Relaxed surfaces of GaAlNb2Ti4H2 (I4/mmm)

Miller indices refer to the conventional cell with roughly a = 5.9 Å, c = 7.6 Å. A slab's termination, or an adsorbate's site, needn't be the most stable one. Unless it was free, the lattice is the bulk crystal's, which may come from another functional.

A (101) slab (3 Al, 3 Ga, 6 H, 6 Nb and 12 Ti atoms), relaxed in PBEsol with the first 10 atoms held:
30
Lattice="5.6573 0 0 2.5759 5.0369 0 0 0 27.6247" pbc="T T F"
Nb 2.046 1.252 12.061
Ti 4.875 1.252 12.061
Ti 3.334 3.77 12.061
Ga 6.163 3.77 12.061
H 0.758 0.464 13.229
Al 3.587 2.194 14.396
Ti 6.416 2.194 14.396
Ti 4.875 4.713 14.396
Nb 7.703 4.713 14.396
H 6.416 3.925 15.564
Ga 3.181 1.946 7.292
Ti 6.007 1.869 7.47
Ti 4.399 4.498 7.47
Nb 7.385 4.518 7.522
H 5.964 3.648 8.553
Ti 3.347 0.305 9.704
Ti 1.795 2.841 9.704
Nb 4.63 2.832 9.697
Al 0.524 0.321 9.764
H 3.34 2.043 10.882
Ga 1.012 0.619 16.677
Ti 3.85 0.616 16.755
Ti 2.302 3.147 16.755
Nb 5.125 3.135 16.758
H 3.804 2.327 17.902
Nb 2.412 1.476 18.948
Ti 5.364 1.452 18.964
Ti 3.736 4.115 18.964
Al 6.563 4.015 19.196
H 1.061 0.649 20.09

A (101) slab (3 Al, 3 Ga, 6 H, 6 Nb and 12 Ti atoms), relaxed in PBEsol with the first 10 atoms held:
30
Lattice="5.6573 0 0 2.5759 5.0369 0 0 0 27.6247" pbc="T T F"
Al 0.505 0.309 12.061
Ti 3.334 0.309 12.061
Ti 1.793 2.828 12.061
Nb 4.622 2.828 12.061
H 3.334 2.04 13.229
Nb 2.046 1.252 14.396
Ti 4.875 1.252 14.396
Ti 3.334 3.77 14.396
Ga 6.163 3.77 14.396
H 0.758 0.464 15.564
Al 5.776 3.534 7.236
Nb 1.743 1.067 7.516
Ti 4.396 1.057 7.513
Ti 2.943 3.432 7.513
H 0.326 0.199 8.567
Ti 5.924 1.893 9.693
Ti 4.382 4.413 9.693
Nb 7.212 4.412 9.703
Ga 3.101 1.897 9.785
H 5.913 3.617 10.876
Al 3.591 2.197 16.701
Ti 6.426 2.202 16.746
Ti 4.886 4.718 16.746
Nb 7.703 4.712 16.758
H 6.395 3.912 17.915
Ti 3.756 0.645 18.997
Ti 2.284 3.051 18.997
Nb 5.006 3.063 18.954
Ga 0.93 0.569 19.139
H 3.658 2.238 20.104

A (110) slab (3 Al, 3 Ga, 6 H, 6 Nb and 12 Ti atoms), relaxed in PBEsol with the first 10 atoms held:
30
Lattice="5.6573 0 0 -0.5054 5.6347 0 0 0 25.2181" pbc="T T F"
Al 0 0 11.565
Ti 2.829 0 11.565
Ti -0.253 2.817 11.565
Ga 2.576 2.817 11.565
H 2.829 0 13.653
Ti 1.288 1.409 13.653
Nb 4.117 1.409 13.653
H -0.253 2.817 13.653
Nb 1.035 4.226 13.653
Ti 3.864 4.226 13.653
Ti 2.829 0 7.396
Ti -0.253 2.817 7.396
Ga 0 0 7.496
Al 2.576 2.817 7.455
Nb 4.105 1.419 9.439
Nb 1.046 4.216 9.439
H 2.829 0 9.495
Ti 1.288 1.409 9.477
H -0.253 2.817 9.495
Ti 3.864 4.226 9.477
Ga 0 0 15.719
Ti 2.829 0 15.698
Ti -0.253 2.817 15.698
Al 2.576 2.817 15.737
Ti 1.277 1.396 17.713
Nb 4.114 1.411 17.673
Nb 1.038 4.224 17.673
Ti 3.875 4.238 17.713
H 2.829 0 18.459
H -0.253 2.817 18.459

A (001) slab (3 Al, 3 Ga, 6 H, 6 Nb and 12 Ti atoms), relaxed in PBEsol with the first 10 atoms held:
30
Lattice="5.9047 0 0 0 5.9047 0 0 0 24.3237" pbc="T T F"
Al 0 0 11.207
Nb 2.952 0 11.207
Nb 0 2.952 11.207
Ga 2.952 2.952 11.207
H 2.952 0 13.116
Ti 1.476 1.476 13.116
Ti 4.428 1.476 13.116
H 0 2.952 13.116
Ti 1.476 4.428 13.116
Ti 4.428 4.428 13.116
Nb 2.952 0 7.424
Nb 0 2.952 7.424
Al 2.952 2.952 7.392
Ga 0 0 7.539
H 2.952 0 9.277
Ti 1.493 1.493 9.307
Ti 4.412 1.493 9.307
H 0 2.952 9.277
Ti 1.493 4.412 9.307
Ti 4.412 4.412 9.307
Ga 0 0 14.995
Al 2.952 2.952 15.04
Nb 2.952 0 15.056
Nb 0 2.952 15.056
Ti 1.45 1.45 16.821
Ti 4.454 1.45 16.821
Ti 1.45 4.454 16.821
Ti 4.454 4.454 16.821
H 2.952 0 17.051
H 0 2.952 17.051

A (103) slab (5 Al, 5 Ga, 10 H, 10 Nb and 20 Ti atoms), relaxed in PBEsol with the first 16 atoms held:
50
Lattice="5.9047 0 0 2.9523 9.6447 0 0 0 26.4657" pbc="T T F"
H 5.905 4.978 11.48
Ti 1.476 3.622 12.064
Ti 4.428 3.622 12.064
Nb 2.952 8.444 12.064
Ga 5.905 8.444 12.064
H 2.952 2.266 12.649
Ti 1.476 0.911 13.233
Ti 4.428 0.911 13.233
Al 2.952 5.733 13.233
Nb 5.905 5.733 13.233
H 2.952 9.2 13.817
Nb 2.952 3.022 14.401
Ga 5.905 3.022 14.401
Ti 4.428 7.844 14.401
Ti 7.381 7.844 14.401
H 5.905 6.489 14.986
Ga 5.905 0.076 7.659
Nb 5.905 9.574 7.688
H 5.905 3.394 7.921
Ti 1.461 2.231 8.546
Ti 4.443 2.231 8.546
Nb 2.952 6.881 8.628
Al 5.905 6.948 8.637
H 2.952 1.196 9.002
Ga 2.952 4.224 9.71
Nb 5.905 4.308 9.662
Ti 4.449 9.031 9.795
Ti 7.361 9.031 9.795
H 2.952 7.655 10.302
Al 5.905 1.549 10.846
Nb 2.952 1.496 10.873
Ti 4.398 6.322 10.912
Ti 7.411 6.322 10.912
Al 2.952 0.342 15.586
Nb 5.905 0.338 15.592
Ti 4.422 5.115 15.617
Ti 7.387 5.115 15.617
H 2.952 3.786 16.193
Ga 2.952 7.27 16.638
Ti 1.447 2.446 16.71
Ti 4.458 2.446 16.71
Nb 5.905 7.294 16.733
H 5.905 1.112 17.417
Ti 4.417 9.312 17.798
Ti 7.392 9.312 17.798
Al 5.905 4.557 18.016
Nb 2.952 4.727 17.975
H 5.905 8.122 18.571
Ti 4.328 6.677 18.857
Ti 7.481 6.677 18.857
